Relaxed structures: I41/amd Sn(101) on P-6m2 NbN(10-10)

4 cells of Sn(101) on 9 of NbN(10-10), with [11-1] along [1-210]; the film is strained by +1.2% and −2.9% in the plane and +1.4% along its normal. The learned potential PET-MAD placed the film on the substrate, for up to three pairs of terminations. DFT then relaxed up to 6 Å on each side of the interface, with the rest of the substrate held and the rest of the film rigid, and the same atoms of each slab alone.

The interface (N45Nb45Sn40), relaxed in r2SCAN+rVV10:
130
Lattice="0 8.8442 0 -8.6183 -2.9481 0 0 0 38.4" pbc="T T F"
Nb -5.746 -0.002 6.61
Nb -2.873 -0.002 6.61
Nb -5.746 2.947 6.61
Nb -2.873 2.946 6.61
Nb 0 2.946 6.61
Nb -5.746 5.895 6.61
Nb -2.873 5.895 6.61
Nb 0 5.895 6.61
Nb 0 8.843 6.61
N -7.184 -1.477 7.452
N -7.184 1.471 7.452
N -4.311 1.471 7.452
N -1.439 1.471 7.452
N -7.184 4.419 7.452
N -4.311 4.419 7.452
N -1.439 4.419 7.452
N -4.311 7.367 7.452
N -1.439 7.367 7.452
Nb -5.747 -1.475 9.136
Nb -5.747 1.473 9.136
Nb -2.874 1.473 9.136
Nb -0.001 1.473 9.136
Nb -5.747 4.421 9.136
Nb -2.874 4.421 9.136
Nb -0.001 4.421 9.136
Nb -2.874 7.369 9.136
Nb -0.001 7.369 9.136
N -7.185 -0.001 9.997
N -4.312 -0.001 9.997
N -1.439 -0.001 9.997
N -7.185 2.947 9.997
N -4.312 2.947 9.997
N -1.439 2.947 9.997
N -7.185 5.895 9.997
N -4.312 5.895 9.997
N -1.439 5.895 9.997
Nb -5.745 0 11.701
Nb -2.873 0 11.701
Nb 0 0 11.701
Nb -5.745 2.948 11.701
Nb -2.873 2.948 11.701
Nb 0 2.948 11.701
Nb -5.745 5.896 11.701
Nb -2.873 5.896 11.701
Nb 0 5.896 11.701
N -7.182 -1.474 12.552
N -4.309 -1.474 12.552
N -7.182 1.474 12.552
N -4.309 1.474 12.552
N -1.436 1.474 12.552
N -7.182 4.422 12.552
N -4.309 4.422 12.552
N -1.436 4.422 12.552
N -1.436 7.37 12.552
Nb -2.874 1.476 14.244
Nb -5.749 4.42 14.243
Nb -2.874 4.422 14.249
Nb -2.874 7.367 14.243
Nb -5.748 -1.471 14.251
Nb -5.748 1.471 14.256
Nb -0.001 1.477 14.258
Nb -0.001 4.419 14.26
Nb -0.002 7.37 14.252
N -7.184 0 15.131
N -4.314 0.003 15.092
N -1.435 -0.003 15.098
N -7.186 2.942 15.1
N -4.312 2.947 15.103
N -1.435 2.952 15.108
N -7.19 5.902 15.098
N -4.31 5.89 15.088
N -1.441 5.895 15.111
Nb -5.726 -0.007 16.823
Nb -2.878 -0.004 16.782
Nb -2.866 2.936 16.79
Nb -0.007 2.943 16.838
Nb -8.616 2.964 16.811
Nb -5.757 2.957 16.804
Nb -5.752 5.887 16.784
Nb -2.895 5.905 16.795
Nb -0.01 8.837 16.816
N -7.202 4.419 17.431
N -4.317 7.364 17.429
N -7.172 -1.48 17.53
N -7.177 1.499 17.543
N -4.277 1.472 17.496
N -1.451 1.476 17.467
N -4.334 4.423 17.49
N -1.442 4.413 17.524
N -1.462 7.373 17.499
Sn -6.61 -2.003 19.618
Sn -3.204 1.458 19.576
Sn -2.304 7.353 19.622
Sn -7.182 2.429 19.662
Sn -1.532 4.288 19.748
Sn -4.736 4.398 19.693
Sn -0.39 0.22 21.014
Sn -5.63 0.325 21.017
Sn -3.776 -1.279 22.744
Sn -3.601 3.342 22.702
Sn -8.02 3.984 22.731
Sn -8.043 -0.377 22.776
Sn -2.058 0.988 23.562
Sn -6.073 1.97 23.634
Sn -1.849 5.517 23.644
Sn -6.266 6.255 23.69
Sn -4.63 -0.017 25.48
Sn -0.321 3.668 25.48
Sn -4.63 4.405 25.48
Sn -0.321 8.09 25.48
Sn -7.099 -1.489 26.377
Sn -2.79 2.196 26.377
Sn -7.099 2.933 26.377
Sn -2.79 6.618 26.377
Sn -1.296 0.428 28.278
Sn -5.605 1.165 28.278
Sn -1.296 4.85 28.278
Sn -5.605 5.587 28.278
Sn -3.767 -1.036 29.264
Sn -8.076 -0.299 29.264
Sn -3.767 3.386 29.264
Sn -8.076 4.123 29.264
Sn -6.47 -2.21 31.072
Sn -2.161 1.475 31.072
Sn -6.47 2.212 31.072
Sn -2.161 5.897 31.072
Sn -4.664 0.038 31.997
Sn -0.354 3.723 31.997
Sn -4.664 4.46 31.997
Sn -0.354 8.146 31.997

The strained slab of I41/amd Sn(101) alone (Sn40), relaxed in r2SCAN+rVV10:
40
Lattice="0 8.8442 0 -8.6183 -2.9481 0 0 0 25.6" pbc="T T F"
Sn -7.215 -1.583 6.793
Sn -2.905 2.098 6.823
Sn -7.212 2.837 6.812
Sn -2.909 6.526 6.814
Sn -1.1 -0.058 7.671
Sn -5.418 0.677 7.671
Sn -1.106 4.37 7.67
Sn -5.422 5.108 7.676
Sn -3.845 -1.202 9.531
Sn -8.151 -0.47 9.517
Sn -3.85 3.222 9.532
Sn -8.153 3.956 9.529
Sn -1.986 1.006 10.461
Sn -6.299 1.737 10.464
Sn -1.987 5.425 10.464
Sn -6.297 6.163 10.469
Sn -4.788 -0.058 12.36
Sn -0.479 3.628 12.36
Sn -4.788 4.365 12.36
Sn -0.479 8.05 12.36
Sn -7.257 -1.529 13.256
Sn -2.948 2.156 13.256
Sn -7.257 2.893 13.256
Sn -2.948 6.578 13.256
Sn -1.454 0.388 15.158
Sn -5.763 1.125 15.158
Sn -1.454 4.81 15.158
Sn -5.763 5.547 15.158
Sn -3.925 -1.076 16.144
Sn -8.234 -0.339 16.144
Sn -3.925 3.346 16.144
Sn -8.234 4.083 16.144
Sn -6.628 -2.25 17.951
Sn -2.319 1.435 17.951
Sn -6.628 2.172 17.951
Sn -2.319 5.857 17.951
Sn -4.822 -0.002 18.877
Sn -0.512 3.683 18.877
Sn -4.822 4.42 18.877
Sn -0.512 8.105 18.877
